Relaxed structures from a DFT study of the gas-phase abstraction Ru(PhEt)(chd) + CH3 → Ru(cyclo[CH2CHCHCHCHCH])(PhEt) + CH4; PhEt: ethylbenzene, chd: 1,3-cyclohexadiene

They can include metastable forms and fragments. Learned potentials proposed many of the starting structures.

A free molecule (14 C, 18 H and 1 Ru atoms, singlet), relaxed in ωB97X-D3(BJ):
33
pbc="F F F"
Ru 0.272 0.766 0.308
C 0.802 -2.732 -2.733
H 1.859 -2.546 -2.983
H 0.188 -2.282 -3.529
H 0.635 -3.821 -2.75
C 0.448 -2.141 -1.366
H -0.604 -2.351 -1.118
H 1.055 -2.614 -0.578
C 0.668 -0.647 -1.324
C 1.913 -0.115 -0.89
H 2.695 -0.797 -0.55
C 2.103 1.292 -0.786
H 3.043 1.688 -0.397
C 1.077 2.18 -1.213
H 1.21 3.26 -1.129
C -0.162 1.649 -1.651
H -0.983 2.328 -1.889
C -0.378 0.242 -1.715
H -1.342 -0.155 -2.035
C 0.553 0.397 2.371
H 1.546 0.227 2.797
C 0.026 1.71 2.187
H 0.593 2.604 2.46
C -1.228 1.731 1.481
H -1.571 2.721 1.156
C -2.344 0.774 1.879
H -2.843 1.133 2.799
H -3.114 0.779 1.09
C -1.777 -0.641 2.072
H -1.987 -1.021 3.09
H -2.255 -1.348 1.375
C -0.277 -0.637 1.811
H 0.179 -1.635 1.763

A free molecule (14 C, 17 H and 1 Ru atoms, doublet), relaxed in ωB97X-D3(BJ):
32
pbc="F F F"
Ru -0.137 0.896 -0.027
C -1.278 -3.571 -0.76
H -0.959 -4.559 -0.393
H -1.204 -3.575 -1.86
H -2.341 -3.439 -0.501
C -0.424 -2.452 -0.158
H -0.489 -2.472 0.941
H 0.638 -2.606 -0.409
C -0.845 -1.085 -0.643
C -1.897 -0.371 0.027
H -2.353 -0.813 0.916
C -2.338 0.897 -0.434
H -3.135 1.425 0.094
C -1.671 1.51 -1.522
H -1.947 2.517 -1.841
C -0.617 0.816 -2.188
H -0.089 1.298 -3.012
C -0.254 -0.498 -1.79
H 0.563 -1.015 -2.3
C 0.979 2.629 0.631
H 0.714 3.646 0.333
C 0.329 1.989 1.726
H -0.484 2.479 2.269
C 0.701 0.621 1.934
H 0.123 0.065 2.682
C 2.16 0.206 1.802
H 2.214 -0.885 1.645
H 2.73 0.405 2.735
C 2.784 0.915 0.628
H 3.706 0.523 0.189
C 2.188 2.016 0.085
H 2.632 2.486 -0.799

The reactants' complex (15 C, 21 H and 1 Ru atoms, doublet), relaxed in ωB97X-D3(BJ):
37
pbc="F F F"
Ru 0.719 0.583 0.396
C 0.776 -2.694 -2.94
H 1.81 -2.509 -3.272
H 0.103 -2.178 -3.643
H 0.583 -3.776 -3.014
C 0.56 -2.193 -1.509
H -0.471 -2.4 -1.181
H 1.223 -2.731 -0.813
C 0.821 -0.711 -1.384
C 2.129 -0.232 -1.077
H 2.929 -0.953 -0.89
C 2.382 1.16 -0.924
H 3.382 1.504 -0.652
C 1.334 2.097 -1.132
H 1.512 3.166 -1.001
C 0.029 1.623 -1.404
H -0.801 2.328 -1.472
C -0.233 0.224 -1.549
H -1.246 -0.124 -1.755
C 1.377 0.228 2.373
H 2.44 0.201 2.628
C 0.644 1.451 2.322
H 1.113 2.415 2.535
C -0.701 1.292 1.836
H -1.237 2.224 1.618
C -1.571 0.175 2.404
H -1.892 0.435 3.43
H -2.494 0.093 1.808
C -0.796 -1.151 2.387
H -0.791 -1.625 3.386
H -1.277 -1.871 1.705
C 0.628 -0.911 1.907
H 1.214 -1.826 1.747
C -3.541 1.675 -0.724
H -2.693 1.246 -0.186
H -4.038 1.108 -1.515
H -3.923 2.659 -0.445
